Relaxed crystal structures

Cd3Te2S (Fdd2), relaxed in r2SCAN+rVV10:
{"group": "Fdd2", "cell": {"a": 8.893, "b": 26.683, "c": 12.558}, "sites": [["Cd", "16b", -0.0014, 0.2598, 0.009], ["Cd", "16b", 0.9823, 0.4147, 0.4928], ["Cd", "16b", 0.9827, 0.0876, 0.498], ["S", "16b", 0.9988, 0.3378, 0.1254], ["Te", "8a", 0, 0, 0.1237], ["Te", "8a", 0, 0, 0.6247], ["Te", "16b", -0.0012, 0.1695, 0.1254]]}

Cd2ZnTe2Se (Cmc21), relaxed in r2SCAN:
{"group": "Cmc2_1", "cell": {"a": 13.368, "b": 7.636, "c": 7.194}, "sites": [["Cd", "8b", 0.1566, 0.1777, 0], ["Zn", "4a", 0, 0.3556, 0.4773], ["Te", "8b", 0.1562, 0.1796, 0.6063], ["Se", "4a", 0, 0.3558, 0.1316]]}
